Relaxed structures: P63/mmc WSe2(0001) on R-3m Ba3V2O8(0001)

3 cells of WSe2(0001) on 1 of Ba3V2O8(0001), with [01-10] along [1-210]; the film is strained by +0.6% and +0.6% in the plane and +0.0% along its normal. The learned potential PET-MAD placed the film on the substrate, for up to three pairs of terminations. DFT then relaxed up to 6 Å on each side of the interface, with the rest of the substrate held and the rest of the film rigid, and the same atoms of each slab alone.

The strained slab of P63/mmc WSe2(0001) alone (24 Se and 12 W atoms), relaxed in r2SCAN+rVV10:
36
Lattice="5.7508 0 0 -2.8754 4.9803 0 0 0 38.4" pbc="T T F"
Se 3.778 0.008 7.659
Se 0.902 1.668 7.659
Se 3.778 3.328 7.659
W 5.695 0.008 9.317
W 2.819 1.668 9.317
W -0.056 3.328 9.317
Se 3.778 0.008 10.976
Se 0.903 1.668 10.976
Se 3.778 3.328 10.976
Se 2.812 1.66 14.265
Se -0.063 3.32 14.265
Se 2.813 4.98 14.265
W 3.77 0 15.925
W 0.895 1.66 15.925
W 3.77 3.321 15.925
Se 5.688 0.001 17.585
Se 2.812 1.661 17.585
Se -0.063 3.321 17.585
Se 3.777 0.011 20.81
Se 0.901 1.671 20.81
Se 3.777 3.331 20.81
W 5.694 0.01 22.469
W 2.819 1.67 22.469
W -0.056 3.33 22.469
Se 3.777 0.01 24.129
Se 0.902 1.67 24.129
Se 3.777 3.33 24.129
Se 5.701 0.005 27.45
Se 2.826 1.665 27.45
Se -0.049 3.325 27.45
W 3.783 0.006 29.103
W 0.908 1.666 29.103
W 3.783 3.326 29.103
Se 5.703 0.006 30.759
Se 2.828 1.666 30.759
Se -0.048 3.327 30.759
